Relaxed point defects in Ti4SiC2 (Cmcm)

Each is one defect in a periodic cell, named by the atoms that it adds and removes. Nearby atoms may have rearranged, and its site needn't be the most stable one. Unless it was free, the lattice is the bulk crystal's, which may come from another functional.

Cu in place of one Ti atom (C20CuSi10Ti39), relaxed in r2SCAN:
70
Lattice="-7.8499 -5.1941 0 15.6998 0 0 0 0 10.8977" pbc="T T T"
Ti -4.709 -5.191 0.012
Ti 4.709 -5.191 0.012
C -1.575 -1.396 0.661
C 1.575 -1.396 0.661
C 4.724 -1.405 0.68
C 7.85 -1.402 0.665
C 10.975 -1.405 0.68
Ti -3.115 -2.744 1.178
Ti 0 -2.686 1.153
Ti 3.115 -2.744 1.178
Ti 6.293 -2.723 1.179
Ti 9.407 -2.723 1.179
Si -4.702 -4.063 2.724
Si -1.432 -4.129 2.724
Si 1.432 -4.129 2.724
Si 4.702 -4.063 2.724
Si 7.85 -4.105 2.724
Cu 7.85 -1.005 2.724
Ti 1.577 -0.829 2.724
Ti 4.722 -0.801 2.724
Ti 10.977 -0.801 2.724
Ti 14.123 -0.829 2.724
Ti -3.115 -2.744 4.27
Ti 0 -2.686 4.295
Ti 3.115 -2.744 4.27
Ti 6.293 -2.723 4.27
Ti 9.407 -2.723 4.27
C -1.575 -1.396 4.788
C 1.575 -1.396 4.788
C 4.724 -1.405 4.769
C 7.85 -1.402 4.784
C 10.975 -1.405 4.769
Ti -4.709 -5.191 5.437
Ti 4.709 -5.191 5.437
Ti -1.563 -5.186 5.453
Ti 1.563 -5.186 5.453
Ti 7.85 -5.184 5.45
C -3.135 -3.788 6.1
C 0 -3.787 6.094
C 3.135 -3.788 6.1
C 6.28 -3.779 6.096
C 9.42 -3.779 6.096
Ti -1.57 -2.457 6.607
Ti 1.57 -2.457 6.607
Ti 4.7 -2.466 6.588
Ti 7.85 -2.462 6.607
Ti 11 -2.466 6.588
Ti -3.142 -4.35 8.173
Ti 0 -4.36 8.173
Ti 3.142 -4.35 8.173
Ti -6.274 -4.348 8.173
Ti 6.274 -4.348 8.173
Si 0 -1.123 8.173
Si 3.145 -1.135 8.173
Si 6.266 -1.14 8.173
Si 9.434 -1.14 8.173
Si 12.554 -1.135 8.173
Ti -1.57 -2.457 9.739
Ti 1.57 -2.457 9.739
Ti 7.85 -2.462 9.74
Ti 4.7 -2.466 9.758
Ti 11 -2.466 9.758
C -3.135 -3.788 10.246
C 3.135 -3.788 10.246
C 0 -3.787 10.252
C 6.28 -3.779 10.25
C 9.42 -3.779 10.25
Ti -1.563 -5.186 10.893
Ti 1.563 -5.186 10.893
Ti 7.85 -5.184 10.896

Cu in place of one Si atom (C20CuSi9Ti40), relaxed in r2SCAN:
70
Lattice="-7.8499 -5.1941 0 15.6998 0 0 0 0 10.8977" pbc="T T T"
Ti 3.135 -0.002 -0.001
Ti 6.276 0 0.004
Ti 9.424 0 0.004
Ti 12.565 -0.002 -0.001
C -1.569 -1.403 0.654
C 1.569 -1.403 0.654
C 4.708 -1.402 0.664
C 7.85 -1.406 0.66
C 10.992 -1.402 0.664
Ti -3.134 -2.722 1.164
Ti 0 -2.729 1.151
Ti 3.134 -2.722 1.164
Ti 6.292 -2.724 1.162
Ti 9.408 -2.724 1.162
Si -4.754 -4.059 2.724
Si -1.575 -4.055 2.724
Si 1.575 -4.055 2.724
Si 4.754 -4.059 2.724
Cu 7.85 -4.01 2.724
Ti 1.508 -0.818 2.724
Ti 4.697 -0.822 2.724
Ti 7.85 -0.817 2.724
Ti 11.002 -0.822 2.724
Ti 14.192 -0.818 2.724
Ti -3.134 -2.722 4.285
Ti 0 -2.729 4.298
Ti 3.134 -2.722 4.285
Ti 6.292 -2.724 4.287
Ti 9.408 -2.724 4.287
C -1.569 -1.403 4.795
C 1.569 -1.403 4.795
C 4.708 -1.402 4.784
C 7.85 -1.406 4.788
C 10.992 -1.402 4.784
Ti 3.135 -0.002 5.449
Ti 6.276 0 5.445
Ti 9.424 0 5.445
Ti 12.565 -0.002 5.449
Ti 0 -0.018 5.491
C -3.141 -3.791 6.102
C 0 -3.8 6.112
C 3.141 -3.791 6.102
C 6.281 -3.789 6.103
C 9.418 -3.789 6.103
Ti -1.569 -2.478 6.61
Ti 1.569 -2.478 6.61
Ti 4.709 -2.47 6.596
Ti 7.85 -2.464 6.604
Ti 10.991 -2.47 6.596
Ti -6.276 -4.351 8.173
Ti -3.145 -4.362 8.173
Ti 0 -4.378 8.173
Ti 3.145 -4.362 8.173
Ti 6.276 -4.351 8.173
Si 0 -1.131 8.173
Si 3.138 -1.144 8.173
Si 6.271 -1.148 8.173
Si 9.429 -1.148 8.173
Si 12.562 -1.144 8.173
Ti -1.569 -2.478 9.737
Ti 1.569 -2.478 9.737
Ti 4.709 -2.47 9.75
Ti 7.85 -2.464 9.742
Ti 10.991 -2.47 9.75
C -3.141 -3.791 10.244
C 0 -3.8 10.235
C 3.141 -3.791 10.244
C 6.281 -3.789 10.244
C 9.418 -3.789 10.244
Ti 0 -0.018 10.856

Cu in place of one C atom (C19CuSi10Ti40), relaxed in r2SCAN:
70
Lattice="-7.8499 -5.1941 0 15.6998 0 0 0 0 10.8977" pbc="T T T"
Ti 0.003 -0.01 0.031
C 4.691 -1.389 0.647
C 11.015 -1.39 0.647
C -1.558 -1.412 0.664
C 1.565 -1.412 0.664
Cu 7.854 -1.026 0.725
Ti 0.004 -2.776 1.138
Ti 6.175 -2.815 1.181
Ti 9.531 -2.815 1.181
Ti -3.134 -2.716 1.15
Ti 3.141 -2.716 1.15
Si -4.674 -4.09 2.748
Si 1.592 -4.05 2.713
Si 4.681 -4.091 2.748
Si -1.585 -4.05 2.713
Si 7.853 -4.018 2.703
Ti 1.552 -0.829 2.721
Ti 4.753 -0.842 2.721
Ti 10.953 -0.843 2.721
Ti 14.155 -0.829 2.721
Ti 7.853 -0.808 3.004
Ti 0.004 -2.756 4.279
Ti 6.277 -2.759 4.319
Ti 9.43 -2.759 4.319
Ti -3.137 -2.718 4.292
Ti 3.145 -2.718 4.292
C -1.568 -1.409 4.786
C 1.575 -1.409 4.786
C 4.712 -1.411 4.793
C 10.995 -1.411 4.793
C 7.853 -1.444 4.899
Ti 3.146 -0.007 5.446
Ti 12.561 -0.007 5.447
Ti 0.004 -0.024 5.459
Ti 6.274 -0.011 5.49
Ti 9.433 -0.011 5.49
C -3.14 -3.789 6.096
C 0.004 -3.787 6.112
C 3.147 -3.789 6.096
C 6.284 -3.811 6.128
C 9.423 -3.811 6.128
Ti -1.563 -2.466 6.597
Ti 1.57 -2.466 6.597
Ti 4.722 -2.475 6.61
Ti 10.985 -2.475 6.609
Ti 7.853 -2.5 6.665
Ti -3.158 -4.338 8.149
Ti 3.166 -4.338 8.149
Ti -6.269 -4.395 8.18
Ti 6.276 -4.395 8.18
Ti 0.004 -4.348 8.173
Si 0.004 -1.15 8.159
Si 3.154 -1.153 8.159
Si 12.553 -1.153 8.159
Si 6.273 -1.11 8.17
Si 9.434 -1.111 8.17
Ti 7.853 -2.562 9.677
Ti -1.561 -2.436 9.731
Ti 1.568 -2.436 9.731
Ti 4.738 -2.443 9.73
Ti 10.969 -2.444 9.729
C 0.004 -3.815 10.229
C 6.285 -3.803 10.24
C 9.422 -3.803 10.24
C -3.195 -3.747 10.2
C 3.202 -3.747 10.2
Ti -1.805 -5.095 10.746
Ti 1.812 -5.095 10.746
Ti 3.105 -0.004 10.896
Ti 12.601 -0.004 10.896
